Relaxed structures from a DFT study of Mg on Al's site next to interstitial H in Al2O3 (C2/m)

They can include metastable forms and reference structures, such as a clean host or a free molecule. Learned potentials proposed many of the starting structures, and made any amorphous part.

A periodic cell (Al75HMgO114, charge -2), relaxed in DD-r2SCAN (33.2% exact exchange):
191
Lattice="1.3586 11.5454 -5.41 -10.3475 5.7727 -5.41 3.1359 7.2159 10.82" pbc="T T T"
Al -8.335 14.43 -9.219
Al -8.332 17.312 -9.229
O -7.939 11.548 -7.53
O -7.953 14.422 -7.525
O -7.971 17.301 -7.538
Al -5.149 13.022 -7.007
Al -5.15 15.945 -6.999
O -4.226 11.57 -6.727
O -4.225 14.471 -6.725
Al -8.242 10.103 -6.397
Al -8.255 12.984 -6.393
Al -2.401 14.446 -6.395
Al -8.258 15.876 -6.392
O -6.432 10.105 -5.805
O -0.583 11.543 -5.788
O -6.431 12.987 -5.776
O -6.439 15.834 -5.773
O -6.481 18.588 -5.763
O -8.411 11.548 -5.062
O -8.412 8.659 -5.044
O -2.554 10.103 -5.045
O -2.548 12.995 -5.049
O -8.419 14.41 -5.049
O -2.555 15.867 -5.043
Al -6.572 5.763 -4.429
Al -6.586 8.658 -4.409
Al -0.742 10.096 -4.429
Al -6.569 11.553 -4.435
Al -0.736 12.984 -4.43
Al -6.588 14.425 -4.427
Al -6.607 17.319 -4.415
Mg -6.605 20.2 -4.402
O -4.746 8.657 -4.102
O 1.081 10.096 -4.103
O -4.736 11.551 -4.115
O 1.081 12.971 -4.141
O -4.755 14.421 -4.095
O -4.755 17.307 -4.076
Al -3.832 7.21 -3.797
Al -3.83 10.102 -3.794
Al -3.821 12.986 -3.802
Al -3.835 15.869 -3.804
O -6.842 7.169 -3.356
O -6.842 10.148 -3.359
O -6.901 4.328 -3.291
O -1.046 8.651 -3.3
O -1.051 11.541 -3.309
O -6.894 12.982 -3.299
O -1.029 14.428 -3.296
O -6.899 15.837 -3.294
O -6.993 18.625 -3.22
O -3.442 4.337 -2.109
O -3.353 7.203 -2.126
O -3.349 10.111 -2.123
O -3.434 12.972 -2.109
O -3.435 15.857 -2.109
O -3.424 18.742 -2.104
H -7.503 8.659 -1.843
Al -0.667 5.759 -1.601
Al -6.582 7.368 -1.601
Al -0.657 8.642 -1.607
Al -6.581 9.949 -1.604
Al -0.682 11.524 -1.605
Al -6.503 12.92 -1.597
Al -0.618 14.427 -1.594
Al -6.499 15.844 -1.605
Al -0.671 17.333 -1.594
Al -6.507 18.731 -1.593
Al -6.511 21.656 -1.595
O 0.278 4.321 -1.328
O -5.587 5.85 -1.328
O 0.268 7.199 -1.321
O -5.397 8.659 -1.271
O 0.257 10.084 -1.321
O -5.586 11.466 -1.33
O 0.239 12.948 -1.301
O -5.576 14.391 -1.315
O 0.239 15.906 -1.291
O -5.567 17.287 -1.284
O -5.586 20.196 -1.319
Al -3.775 5.799 -0.99
Al -3.678 8.656 -0.988
Al -3.776 11.516 -0.985
Al 2.086 12.983 -0.967
Al -3.749 14.412 -0.984
Al -3.752 17.306 -0.985
Al -3.759 20.203 -1.002
O -1.938 2.883 -0.374
O -1.933 5.754 -0.359
O -7.84 10.271 -0.354
O -7.796 13.026 -0.37
O -1.929 14.43 -0.363
O -1.947 17.324 -0.352
O -1.912 8.651 -0.348
O -1.936 11.548 -0.346
O 1.842 14.43 0.308
O -3.868 7.184 0.375
O -3.869 10.128 0.378
O 1.896 11.485 0.36
O -3.912 12.991 0.363
O -3.907 15.869 0.366
O -3.918 18.765 0.368
O -3.915 21.648 0.369
Al -2.1 4.333 0.982
Al -2.092 7.208 0.995
Al -2.094 10.115 0.999
Al -7.966 11.538 0.992
Al -2.091 12.987 0.98
Al -2.092 15.874 0.984
Al -2.107 18.766 0.991
O -0.278 4.341 1.274
O -0.274 7.216 1.309
O -0.281 10.1 1.33
O -6.116 11.552 1.331
O -0.28 12.988 1.341
O -6.118 14.438 1.311
O -0.283 15.882 1.34
O -6.123 17.317 1.317
O -0.288 18.769 1.325
O -6.128 20.202 1.309
O -6.034 8.656 1.355
Al 0.622 2.883 1.579
Al 0.659 5.771 1.591
Al -5.171 7.207 1.594
Al 0.654 8.659 1.601
Al -5.173 10.106 1.596
Al 0.656 11.546 1.611
Al -5.193 12.99 1.6
Al 0.663 14.434 1.598
Al -5.189 15.876 1.599
Al 0.653 17.324 1.607
Al -5.199 18.762 1.6
O -2.409 5.769 2.12
O -2.413 8.661 2.119
O -2.409 11.557 2.128
O -2.414 14.435 2.111
O -2.418 17.322 2.115
O -2.418 20.211 2.121
O 3.353 16.004 2.188
O 0.834 2.882 3.28
O 1.013 5.782 3.283
O 1.034 8.661 3.297
O -4.783 10.115 3.307
O 1.019 11.535 3.312
O -4.793 12.993 3.293
O 1.039 14.435 3.302
O -4.804 15.876 3.292
O 1.021 17.336 3.306
O 1.043 20.216 3.296
Al -2.03 8.67 3.813
Al -2.013 11.557 3.817
Al -2.011 14.443 3.801
Al -2.008 17.332 3.804
O -1.105 7.234 4.098
O -1.099 10.107 4.109
O -6.927 11.551 4.12
O -1.087 12.999 4.102
O -6.932 14.428 4.085
O -1.085 15.885 4.095
Al 0.729 4.326 4.443
Al 0.731 7.21 4.425
Al 0.732 10.098 4.428
Al -5.11 11.551 4.425
Al 0.741 12.991 4.422
Al -5.104 14.432 4.425
Al 0.74 15.88 4.422
Al 0.735 18.769 4.426
O 2.56 10.104 5.041
O -3.295 14.436 5.017
O -3.305 8.663 5.056
O -3.293 11.548 5.054
O 2.556 12.983 5.059
O 2.553 15.874 5.056
O 0.536 5.831 5.769
O 0.572 8.677 5.772
O 0.584 11.539 5.779
O -5.269 12.984 5.765
O 0.583 14.428 5.775
Al 2.402 8.658 6.379
Al -3.462 10.107 6.407
Al 2.4 11.543 6.39
Al 2.392 14.426 6.394
O -1.633 10.102 6.73
O -1.605 12.976 6.709
Al -0.703 8.659 7.01
Al -0.691 11.539 7.017
O 2.086 7.247 7.519
O 2.086 10.104 7.518
O 2.09 12.979 7.523
Al 2.483 7.209 9.208
Al 2.482 10.095 9.211

A periodic cell (Al75HMgO114), relaxed in r2SCAN:
191
Lattice="1.3651 11.64 -5.4524 -10.4439 5.82 -5.4524 3.1743 7.275 10.9047" pbc="T T T"
Al -8.499 17.439 -9.341
O -8.04 11.655 -7.597
O -8.014 14.565 -7.595
O -7.985 17.508 -7.643
Al -5.204 13.09 -7.059
Al -5.182 15.995 -7.074
O -4.257 11.642 -6.782
O -4.254 14.542 -6.779
Al -8.33 13.098 -6.452
Al -2.415 14.542 -6.45
Al -8.319 16.011 -6.46
Al -8.326 10.186 -6.447
O -6.519 10.289 -5.865
O -0.6 11.633 -5.82
O -6.499 13.127 -5.822
O -6.49 16.03 -5.839
O -6.49 18.918 -5.801
O -8.576 8.709 -5.132
O -2.59 10.187 -5.091
O -8.507 11.672 -5.098
O -2.587 13.099 -5.087
O -8.486 14.575 -5.098
O -2.571 16.006 -5.081
Mg -6.656 8.77 -4.467
Al -0.781 10.174 -4.463
Al -6.668 11.644 -4.451
Al -0.774 13.098 -4.46
Al -6.652 14.556 -4.465
Al -6.653 17.464 -4.45
Al -6.661 20.376 -4.443
O -4.742 8.708 -4.053
O 1.055 10.153 -4.135
O -4.812 11.641 -4.122
O 1.055 13.096 -4.137
O -4.809 14.562 -4.134
O -4.807 17.471 -4.126
Al -3.832 7.268 -3.82
Al -3.872 10.183 -3.823
Al -3.882 13.098 -3.838
Al -3.868 16.01 -3.839
O -6.947 4.344 -3.33
O -1.087 8.724 -3.32
O -7.038 10.305 -3.262
O -1.076 11.638 -3.325
O -6.969 13.127 -3.326
O -1.074 14.554 -3.318
O -6.969 16.016 -3.329
O -6.98 18.915 -3.318
O -6.979 21.821 -3.316
O -7.09 7.102 -3.144
H -7.996 6.796 -2.908
O -3.458 4.357 -2.131
O -3.448 7.261 -2.105
O -3.446 10.208 -2.116
O -3.469 13.106 -2.13
O -3.471 16.009 -2.13
O -3.467 18.915 -2.119
Al -0.655 5.826 -1.614
Al -0.659 8.743 -1.618
Al -6.571 10.217 -1.609
Al -0.683 11.645 -1.617
Al -6.568 13.1 -1.62
Al -0.675 14.553 -1.611
Al -6.57 16.006 -1.617
Al -0.662 17.46 -1.607
Al -6.57 18.91 -1.611
Al -6.584 21.818 -1.608
Al -6.466 7.271 -1.445
O 0.27 4.367 -1.337
O -5.584 5.791 -1.29
O 0.271 7.29 -1.329
O -5.606 8.76 -1.33
O 0.285 10.205 -1.347
O -5.617 11.66 -1.298
O 0.264 13.095 -1.331
O -5.63 14.556 -1.326
O 0.273 16 -1.324
O -5.628 17.459 -1.329
O -5.635 20.367 -1.327
Al -3.748 5.806 -0.982
Al -3.756 8.746 -0.998
Al -3.786 11.653 -0.988
Al 2.09 13.114 -0.986
Al -3.791 14.555 -0.993
Al -3.787 17.457 -0.989
Al -3.794 20.366 -0.99
O -1.956 2.91 -0.363
O -1.943 5.822 -0.355
O -1.943 8.742 -0.36
O -7.864 10.177 -0.358
O -1.956 11.649 -0.356
O -7.862 13.092 -0.371
O -1.959 14.552 -0.358
O -1.956 17.458 -0.362
O 1.957 11.65 0.338
O -3.941 7.284 0.373
O -3.941 10.186 0.374
O -3.947 13.099 0.375
O 1.953 14.544 0.36
O -3.947 16.004 0.368
O -3.951 18.912 0.367
O -3.952 21.817 0.364
Al -2.116 4.37 1.005
Al -2.106 7.28 1.006
Al -2.113 10.189 1.001
Al -8.025 11.637 0.993
Al -2.117 13.099 1.003
Al -2.117 16.002 1.007
Al -2.115 18.905 1.001
O -0.289 4.386 1.332
O -0.272 7.284 1.329
O -6.176 8.72 1.319
O -0.269 10.189 1.317
O -6.186 11.632 1.328
O -0.271 13.094 1.32
O -6.181 14.546 1.321
O -0.276 16.004 1.324
O -6.181 17.451 1.318
O -0.272 18.914 1.324
O -6.187 20.365 1.313
Al 0.629 2.921 1.587
Al 0.672 5.828 1.615
Al -5.221 7.277 1.632
Al 0.671 8.735 1.609
Al -5.242 10.181 1.61
Al 0.669 11.642 1.604
Al -5.249 13.089 1.615
Al 0.659 14.551 1.613
Al -5.24 15.999 1.615
Al 0.662 17.458 1.612
Al -5.251 18.909 1.607
Al -5.246 21.812 1.607
O -2.438 5.828 2.139
O -2.429 8.735 2.137
O -2.429 11.641 2.134
O -2.426 14.546 2.143
O -2.427 17.457 2.132
O -2.432 20.36 2.136
O 1.058 2.897 3.301
O 1.046 5.828 3.327
O 1.068 8.732 3.317
O -4.848 10.175 3.319
O 1.068 11.638 3.313
O -4.866 13.08 3.325
O 1.057 14.549 3.319
O -4.822 15.997 3.317
O 1.058 17.45 3.32
O 1.077 20.364 3.319
Al -2.03 8.728 3.844
Al -2.019 11.633 3.833
Al -2.042 17.47 3.846
Al -2.047 14.537 3.86
O -1.094 7.276 4.134
O -1.087 10.18 4.128
O -7.013 11.633 4.133
O -1.089 13.086 4.137
O -7.008 14.535 4.115
O -1.118 16.001 4.149
Al 0.752 4.369 4.444
Al -5.173 11.627 4.446
Al 0.749 7.278 4.455
Al 0.753 10.183 4.453
Al 0.752 13.091 4.454
Al -5.164 14.554 4.468
Al 0.729 16 4.459
Al 0.745 18.909 4.453
O -3.323 8.727 5.092
O 2.581 10.184 5.082
O -3.322 11.608 5.075
O 2.583 13.086 5.084
O -3.34 14.434 5.09
O 2.567 15.996 5.086
O 0.59 5.814 5.819
O 0.594 8.727 5.814
O 0.59 11.637 5.817
O -5.331 13.069 5.844
O 0.6 14.529 5.81
Al 2.424 8.727 6.445
Al 2.423 11.635 6.45
Al -3.449 13.016 6.37
Al 2.42 14.545 6.444
Al -3.478 10.156 6.45
O -1.633 10.18 6.775
O -1.643 13.102 6.808
Al -0.694 8.725 7.065
Al -0.696 11.635 7.07
O 2.099 7.268 7.575
O 2.106 10.18 7.582
O 2.106 13.094 7.583
Al 2.494 7.269 9.282
Al 2.513 10.182 9.292

A periodic cell (Al75HMgO114, charge -2), relaxed in r2SCAN:
191
Lattice="1.3651 11.64 -5.4524 -10.4439 5.82 -5.4524 3.1743 7.275 10.9047" pbc="T T T"
Al -8.42 14.548 -9.292
Al -8.415 17.454 -9.301
O -8.017 11.643 -7.59
O -8.031 14.541 -7.584
O -8.049 17.443 -7.597
Al -5.199 13.128 -7.062
Al -5.201 16.075 -7.053
O -4.269 11.664 -6.78
O -4.268 14.588 -6.777
Al -8.321 10.186 -6.449
Al -8.334 13.09 -6.445
Al -2.429 14.564 -6.447
Al -8.337 16.006 -6.443
O -6.495 10.188 -5.852
O -0.594 11.637 -5.834
O -6.494 13.093 -5.822
O -6.502 15.963 -5.818
O -6.544 18.741 -5.807
O -8.491 8.73 -5.085
O -2.581 10.186 -5.085
O -8.489 11.643 -5.101
O -2.575 13.101 -5.088
O -8.498 14.528 -5.087
O -2.582 15.996 -5.082
Al -6.634 5.811 -4.462
Al -0.752 10.178 -4.462
Al -6.631 11.647 -4.468
Al -0.746 13.091 -4.463
Al -6.65 14.543 -4.46
Al -6.648 8.729 -4.442
Al -6.669 17.461 -4.447
Mg -6.667 20.366 -4.433
O 1.087 13.077 -4.173
O -4.792 8.728 -4.134
O 1.087 10.178 -4.135
O -4.782 11.646 -4.148
O -4.801 14.539 -4.128
O -4.801 17.449 -4.109
Al -3.871 7.269 -3.828
Al -3.869 10.184 -3.825
Al -3.86 13.093 -3.832
Al -3.874 15.999 -3.835
O -6.905 7.228 -3.382
O -6.906 10.231 -3.385
O -6.965 4.364 -3.316
O -1.058 8.721 -3.325
O -1.063 11.635 -3.334
O -6.957 13.088 -3.325
O -1.042 14.546 -3.321
O -6.962 15.967 -3.319
O -7.057 18.778 -3.244
O -3.475 4.372 -2.127
O -3.386 7.261 -2.144
O -3.382 10.194 -2.141
O -3.467 13.078 -2.126
O -3.467 15.987 -2.127
O -3.458 18.896 -2.12
H -7.567 8.73 -1.856
Al -0.673 5.806 -1.613
Al -6.641 7.429 -1.613
Al -0.662 8.714 -1.619
Al -6.64 10.03 -1.615
Al -0.687 11.619 -1.617
Al -6.56 13.026 -1.609
Al -0.625 14.546 -1.607
Al -6.556 15.974 -1.617
Al -0.676 17.474 -1.607
Al -6.564 18.885 -1.605
Al -6.568 21.834 -1.607
O 0.279 4.357 -1.338
O -5.638 5.898 -1.338
O 0.269 7.258 -1.33
O -5.445 8.729 -1.279
O 0.258 10.167 -1.33
O -5.637 11.56 -1.34
O 0.241 13.055 -1.311
O -5.626 14.51 -1.324
O 0.241 16.035 -1.302
O -5.617 17.429 -1.293
O -5.636 20.361 -1.329
Al -3.811 5.846 -0.999
Al -3.712 8.727 -0.999
Al -3.811 11.61 -0.995
Al 2.104 13.09 -0.975
Al -3.784 14.53 -0.994
Al -3.786 17.448 -0.994
Al -3.794 20.369 -1.012
O -1.955 2.906 -0.377
O -1.951 5.8 -0.362
O -1.93 8.722 -0.352
O -7.91 10.354 -0.356
O -1.954 11.643 -0.35
O -7.866 13.133 -0.374
O -1.947 14.548 -0.367
O -1.965 17.466 -0.355
O 1.859 14.548 0.311
O -3.9 7.242 0.378
O -3.902 10.211 0.381
O 1.913 11.579 0.364
O -3.946 13.098 0.367
O -3.941 15.999 0.369
O -3.951 18.919 0.371
O -3.949 21.825 0.373
Al -2.116 4.369 0.991
Al -2.11 7.266 1.005
Al -2.112 10.197 1.009
Al -8.034 11.631 1.002
Al -2.109 13.094 0.989
Al -2.11 16.004 0.994
Al -2.125 18.921 1
O -0.279 4.376 1.284
O -0.275 7.275 1.319
O -0.283 10.182 1.339
O -6.168 11.646 1.34
O -6.171 14.556 1.32
O -0.285 16.012 1.349
O -6.176 17.459 1.326
O -0.29 18.924 1.334
O -6.181 20.368 1.319
O -6.086 8.727 1.365
O -0.282 13.094 1.35
Al 0.629 2.907 1.592
Al 0.665 5.818 1.603
Al -5.216 7.267 1.607
Al 0.66 8.729 1.613
Al -5.218 10.188 1.608
Al 0.66 11.64 1.623
Al -5.239 13.096 1.612
Al 0.668 14.553 1.609
Al -5.235 16.006 1.611
Al 0.658 17.466 1.619
Al -5.244 18.916 1.612
O -2.427 5.816 2.137
O -2.432 8.732 2.137
O -2.427 11.651 2.146
O -2.432 14.553 2.128
O -2.436 17.465 2.132
O -2.437 20.377 2.139
O 3.386 16.134 2.206
O 0.848 2.906 3.305
O 1.025 5.829 3.308
O 1.046 8.732 3.321
O -4.822 10.198 3.332
O 1.03 11.63 3.336
O -4.832 13.099 3.318
O 1.051 14.553 3.326
O -4.843 16.006 3.317
O 1.033 17.478 3.33
O 1.055 20.381 3.321
Al -2.043 8.741 3.844
Al -2.025 11.651 3.848
Al -2.023 14.561 3.831
Al -2.02 17.474 3.834
O -1.11 7.292 4.131
O -1.105 10.19 4.142
O -1.092 13.105 4.135
O -6.988 14.547 4.118
O -1.09 16.015 4.127
O -6.983 11.647 4.154
Al 0.741 4.362 4.477
Al 0.742 7.269 4.458
Al 0.743 10.181 4.461
Al -5.151 11.646 4.458
Al 0.751 13.097 4.455
Al -5.144 14.55 4.457
Al 0.751 16.01 4.454
Al 0.746 18.923 4.458
O -3.33 8.734 5.095
O 2.587 10.187 5.08
O -3.317 11.643 5.094
O 2.583 13.089 5.099
O -3.32 14.555 5.055
O 2.58 16.004 5.096
O 0.547 5.879 5.815
O 0.583 8.748 5.818
O 0.596 11.633 5.824
O -5.309 13.09 5.811
O 0.594 14.547 5.82
Al 2.43 8.729 6.43
Al 2.427 11.637 6.442
Al 2.42 14.544 6.446
Al -3.486 10.19 6.46
O -1.641 10.185 6.782
O -1.613 13.082 6.761
Al -0.704 8.73 7.064
Al -0.692 11.634 7.071
O 2.113 7.306 7.578
O 2.112 10.186 7.577
O 2.116 13.086 7.582
Al 2.516 7.268 9.28
Al 2.515 10.178 9.283

A periodic cell (Al75HMgO114, charge +1, net moment 1 μB), relaxed in HSEsol:
191
Lattice="1.3619 11.5756 -5.4215 -10.3569 5.7878 -5.4215 3.1357 7.2347 10.8429" pbc="T T T"
Al -8.42 17.341 -9.293
O -7.933 14.492 -7.554
O -7.89 17.424 -7.608
O -7.966 11.592 -7.537
Al -5.145 13.022 -7.044
Al -5.137 15.906 -7.04
O -4.224 11.578 -6.73
O -4.213 14.463 -6.745
Al -8.265 10.127 -6.408
Al -8.267 13.046 -6.433
Al -2.391 14.464 -6.415
Al -8.242 15.934 -6.428
O -6.458 10.24 -5.808
O -0.591 11.569 -5.783
O -6.438 13.06 -5.807
O -6.431 15.943 -5.803
O -6.43 18.822 -5.765
O -8.494 8.681 -5.081
O -2.567 10.131 -5.068
O -2.577 13.015 -5.06
O -8.411 14.488 -5.078
O -2.552 15.917 -5.06
O -8.42 11.584 -5.039
Mg -6.585 8.658 -4.508
Al -6.593 11.665 -4.529
Al -0.767 10.117 -4.44
Al -0.774 13.022 -4.437
Al -6.596 14.503 -4.444
Al -6.596 17.375 -4.425
Al -6.611 20.261 -4.397
O 1.053 10.095 -4.111
O -4.799 11.554 -4.079
O 1.044 13.02 -4.112
O -4.772 14.48 -4.114
O -4.767 17.378 -4.104
O -4.722 8.675 -4.005
Al -3.798 7.23 -3.793
Al -3.81 10.123 -3.795
Al -3.853 13.026 -3.81
Al -3.833 15.924 -3.815
O -6.898 4.317 -3.317
O -1.085 8.678 -3.301
O -1.075 11.571 -3.308
O -6.904 13.051 -3.328
O -1.077 14.471 -3.304
O -6.923 15.934 -3.313
O -6.933 18.812 -3.297
O -6.937 21.705 -3.291
O -6.907 10.26 -3.211
O -7.038 7.064 -3.132
H -7.937 6.73 -2.884
O -3.421 4.335 -2.117
O -3.416 7.226 -2.09
O -3.411 10.155 -2.097
O -3.438 13.031 -2.117
O -3.438 15.921 -2.116
O -3.433 18.811 -2.104
Al -0.667 2.894 -1.604
Al -0.659 5.796 -1.608
Al -0.65 8.7 -1.611
Al -0.668 11.587 -1.612
Al -6.524 13.043 -1.622
Al -0.674 14.474 -1.608
Al -6.523 15.926 -1.607
Al -0.668 17.361 -1.604
Al -6.523 18.81 -1.597
Al -6.535 21.7 -1.592
Al -6.484 10.163 -1.451
Al -6.417 7.223 -1.442
O 0.265 4.345 -1.32
O -5.54 5.756 -1.286
O 0.271 7.249 -1.315
O -5.556 8.709 -1.327
O 0.294 10.153 -1.344
O -5.566 11.609 -1.301
O 0.279 13.032 -1.338
O -5.587 14.481 -1.325
O 0.278 15.915 -1.331
O -5.585 17.367 -1.32
O -5.59 20.258 -1.32
Al -3.72 5.774 -0.977
Al -3.709 8.695 -0.984
Al -3.735 11.596 -0.974
Al 2.088 13.047 -0.981
Al -3.761 14.478 -0.985
Al -3.761 17.361 -0.981
Al -3.762 20.25 -0.981
O -1.949 2.889 -0.356
O -1.921 8.697 -0.353
O -1.93 11.587 -0.353
O -7.795 13.012 -0.366
O -1.942 14.471 -0.357
O -1.94 17.36 -0.356
O -1.93 5.793 -0.348
O -7.814 10.12 -0.326
O 1.947 11.59 0.325
O 1.936 14.468 0.349
O -3.916 7.249 0.363
O -3.914 10.133 0.363
O -3.917 13.024 0.364
O -3.919 15.914 0.363
O -3.922 18.807 0.363
O -3.92 21.696 0.355
Al -2.117 4.344 0.995
Al -2.098 7.241 0.997
Al -2.09 10.133 0.995
Al -7.972 11.58 1.007
Al -2.097 13.026 0.994
Al -2.103 15.913 0.995
Al -2.099 18.799 0.986
O -0.303 4.36 1.326
O -0.275 7.249 1.324
O -6.131 8.679 1.306
O -0.261 10.134 1.309
O -6.139 11.559 1.31
O -0.267 13.02 1.307
O -6.134 14.465 1.317
O -0.275 15.916 1.311
O -6.135 17.354 1.322
O -0.27 18.812 1.312
O -6.141 20.253 1.314
Al 0.601 2.9 1.577
Al 0.639 5.799 1.601
Al -5.181 7.239 1.625
Al 0.673 8.689 1.601
Al -5.188 10.124 1.615
Al 0.672 11.579 1.596
Al -5.207 13.014 1.601
Al 0.653 14.471 1.606
Al -5.197 15.91 1.613
Al 0.655 17.363 1.601
Al -5.208 18.805 1.604
Al -5.201 21.692 1.592
O -2.437 5.796 2.121
O -2.421 8.687 2.12
O -2.419 11.575 2.115
O -2.415 14.464 2.122
O -2.418 17.361 2.118
O -2.424 20.246 2.111
O 1.086 2.903 3.273
O 1.102 5.766 3.29
O 1.079 8.676 3.298
O -4.803 10.117 3.309
O 1.069 11.572 3.296
O -4.831 13.003 3.304
O 1.045 14.468 3.304
O -4.783 15.909 3.313
O 1.042 17.353 3.303
O 1.063 20.251 3.303
Al -2.014 8.67 3.818
Al -2.008 11.559 3.807
Al -2.033 14.445 3.825
Al -2.033 17.37 3.819
O -1.072 7.221 4.091
O -1.077 10.114 4.098
O -6.964 11.572 4.109
O -1.084 13.005 4.109
O -6.96 14.462 4.099
O -1.125 15.908 4.139
Al 0.73 4.341 4.435
Al 0.751 7.237 4.433
Al 0.747 10.126 4.428
Al -5.138 11.559 4.422
Al 0.741 13.015 4.431
Al -5.134 14.46 4.435
Al 0.717 15.908 4.434
Al 0.734 18.804 4.426
O -3.3 11.539 5.047
O -3.297 8.671 5.062
O 2.558 10.128 5.061
O 2.555 13.019 5.064
O -3.321 14.342 5.051
O 2.538 15.91 5.065
O 0.577 5.783 5.771
O 0.586 8.675 5.773
O 0.578 11.573 5.778
O -5.297 13.002 5.803
O 0.578 14.458 5.776
Al -3.432 12.932 6.332
Al 2.399 8.686 6.409
Al -3.455 10.098 6.402
Al 2.395 11.573 6.414
Al 2.391 14.466 6.408
O -1.627 10.125 6.735
O -1.642 13.033 6.77
Al -0.691 8.679 7.023
Al -0.696 11.574 7.029
O 2.066 7.234 7.534
O 2.071 10.126 7.538
O 2.069 13.024 7.539
Al 2.46 7.233 9.233

A periodic cell (Al75HMgO114), relaxed in HSEsol:
191
Lattice="1.3619 11.5756 -5.4215 -10.3569 5.7878 -5.4215 3.1357 7.2347 10.8429" pbc="T T T"
Al -8.423 17.343 -9.292
O -7.962 11.591 -7.551
O -7.899 17.416 -7.604
O -7.935 14.485 -7.549
Al -5.158 13.017 -7.022
Al -5.134 15.905 -7.035
O -4.216 11.578 -6.745
O -4.212 14.46 -6.742
Al -8.254 10.13 -6.407
Al -8.258 13.027 -6.414
Al -2.387 14.462 -6.411
Al -8.245 15.924 -6.423
O -6.461 10.234 -5.826
O -0.587 11.568 -5.783
O -6.441 13.055 -5.786
O -6.431 15.943 -5.803
O -6.432 18.814 -5.766
O -8.505 8.661 -5.107
O -2.566 10.131 -5.067
O -8.436 11.609 -5.075
O -2.563 13.026 -5.063
O -8.415 14.496 -5.074
O -2.544 15.917 -5.056
Mg -6.603 8.718 -4.436
Al -0.771 10.118 -4.441
Al -6.611 11.58 -4.43
Al -0.763 13.026 -4.438
Al -6.595 14.477 -4.443
Al -6.595 17.369 -4.429
Al -6.604 20.264 -4.421
O 1.051 10.094 -4.11
O -4.77 11.577 -4.096
O 1.051 13.026 -4.112
O -4.767 14.482 -4.11
O -4.763 17.375 -4.102
O -4.702 8.659 -4.026
Al -3.792 7.227 -3.795
Al -3.834 10.127 -3.799
Al -3.845 13.026 -3.814
Al -3.829 15.922 -3.815
O -6.895 4.317 -3.313
O -1.082 8.675 -3.305
O -1.07 11.574 -3.311
O -6.919 13.055 -3.311
O -1.069 14.474 -3.302
O -6.919 15.929 -3.315
O -6.93 18.811 -3.304
O -6.927 21.701 -3.301
O -6.992 10.25 -3.247
O -7.051 7.046 -3.12
H -7.943 6.7 -2.859
O -3.42 4.333 -2.115
O -3.411 7.221 -2.089
O -3.408 10.153 -2.101
O -3.432 13.034 -2.115
O -3.434 15.921 -2.114
O -3.431 18.811 -2.104
Al -0.651 5.795 -1.608
Al -0.655 8.696 -1.612
Al -6.523 10.162 -1.602
Al -0.681 11.582 -1.611
Al -6.52 13.028 -1.614
Al -0.671 14.473 -1.604
Al -6.522 15.918 -1.611
Al -0.659 17.364 -1.601
Al -6.522 18.806 -1.605
Al -6.535 21.698 -1.601
Al -6.413 7.231 -1.44
O 0.27 4.343 -1.332
O -5.538 5.757 -1.281
O 0.271 7.251 -1.324
O -5.56 8.714 -1.327
O 0.287 10.151 -1.344
O -5.573 11.596 -1.293
O 0.265 13.022 -1.327
O -5.585 14.476 -1.32
O 0.271 15.913 -1.317
O -5.583 17.363 -1.324
O -5.591 20.254 -1.322
Al -3.717 5.774 -0.974
Al -3.725 8.698 -0.99
Al -3.755 11.589 -0.98
Al 2.077 13.045 -0.979
Al -3.761 14.474 -0.984
Al -3.757 17.36 -0.98
Al -3.764 20.253 -0.982
O -1.939 2.894 -0.357
O -1.925 8.695 -0.354
O -7.802 10.121 -0.352
O -7.801 13.02 -0.365
O -1.942 14.471 -0.352
O -1.94 17.362 -0.355
O -1.925 5.791 -0.349
O -1.939 11.585 -0.35
O 1.942 11.587 0.328
O -3.912 7.244 0.366
O -3.912 10.13 0.367
O -3.918 13.027 0.369
O 1.937 14.465 0.354
O -3.918 15.915 0.362
O -3.922 18.808 0.361
O -3.923 21.696 0.358
Al -2.101 4.346 0.997
Al -2.09 7.241 0.997
Al -2.097 10.134 0.993
Al -7.965 11.573 0.984
Al -2.101 13.027 0.996
Al -2.102 15.913 0.999
Al -2.1 18.801 0.993
O -0.287 4.362 1.327
O -0.27 7.243 1.323
O -6.13 8.671 1.31
O -0.267 10.134 1.309
O -6.14 11.568 1.321
O -0.27 13.022 1.313
O -6.135 14.466 1.315
O -0.275 15.916 1.318
O -6.135 17.354 1.312
O -0.271 18.81 1.318
O -6.141 20.252 1.307
Al 0.626 2.905 1.582
Al 0.671 5.796 1.609
Al -5.178 7.237 1.625
Al 0.669 8.687 1.601
Al -5.2 10.125 1.602
Al 0.667 11.578 1.595
Al -5.207 13.017 1.608
Al 0.655 14.471 1.607
Al -5.198 15.91 1.609
Al 0.659 17.362 1.606
Al -5.209 18.804 1.599
Al -5.203 21.691 1.599
O -2.43 5.796 2.123
O -2.42 8.687 2.121
O -2.42 11.577 2.118
O -2.417 14.465 2.128
O -2.418 17.361 2.117
O -2.423 20.247 2.12
O 1.05 2.884 3.287
O 1.04 5.797 3.313
O 1.062 8.685 3.302
O -4.809 10.118 3.303
O 1.062 11.574 3.297
O -4.826 13.008 3.31
O 1.051 14.469 3.304
O -4.782 15.908 3.302
O 1.052 17.353 3.305
O 1.072 20.252 3.304
Al -2.024 8.68 3.82
Al -2.013 11.569 3.81
Al -2.042 14.456 3.838
Al -2.036 17.373 3.822
O -1.092 7.236 4.109
O -1.085 10.124 4.102
O -6.965 11.569 4.109
O -1.087 13.014 4.113
O -6.961 14.454 4.09
O -1.117 15.912 4.125
Al 0.74 4.346 4.422
Al 0.736 7.238 4.433
Al 0.741 10.127 4.429
Al -5.139 11.563 4.424
Al 0.74 13.019 4.43
Al -5.13 14.472 4.446
Al 0.717 15.911 4.436
Al 0.734 18.804 4.43
O -3.304 8.678 5.067
O 2.556 10.128 5.057
O -3.303 11.543 5.051
O 2.558 13.013 5.059
O -3.323 14.354 5.069
O 2.541 15.908 5.061
O 0.577 5.783 5.782
O 0.581 8.68 5.776
O 0.577 11.573 5.779
O -5.301 12.995 5.806
O 0.587 14.449 5.773
Al -3.434 12.945 6.339
Al 2.397 8.679 6.406
Al -3.459 10.1 6.41
Al 2.396 11.57 6.41
Al 2.393 14.464 6.404
O -1.629 10.124 6.738
O -1.639 13.029 6.773
Al -0.693 8.677 7.028
Al -0.697 11.571 7.032
O 2.066 7.228 7.528
O 2.073 10.124 7.535
O 2.073 13.021 7.536
Al 2.458 7.228 9.226
Al 2.478 10.126 9.237
